Relaxed point defects in ThPr2Al4 (Immm)

Each is one defect in a periodic cell, named by the atoms that it adds and removes. Nearby atoms may have rearranged, and its site needn't be the most stable one. Unless it was free, the lattice is the bulk crystal's, which may come from another functional.

One interstitial H atom (Al8HPr4Th2, net moment 1.2 μB), relaxed in r2SCAN with the lattice free:
15
Lattice="4.3351 0 4.3447 2.1675 -9.8122 -2.1724 8.6702 -19.6245 -8.6896" pbc="T T T"
H 10.779 -24.565 -8.691
Pr 8.678 -23.371 -8.69
Al 10.786 -22.331 -6.49
Th 8.612 -19.675 -6.519
Pr 8.613 -16.011 -4.498
Al 10.779 -20.941 -4.347
Al 10.779 -18.42 -4.347
Al 10.65 -17.037 -2.173
Pr 6.378 -13.559 -2.175
Al 4.277 -11.133 -2.174
Al 4.277 -8.611 -2.174
Pr 2.108 -6.199 -2.023
Al 8.605 -12.518 -0.031
Th 6.444 -9.876 -0.002
Al 4.406 -7.225 -0.003
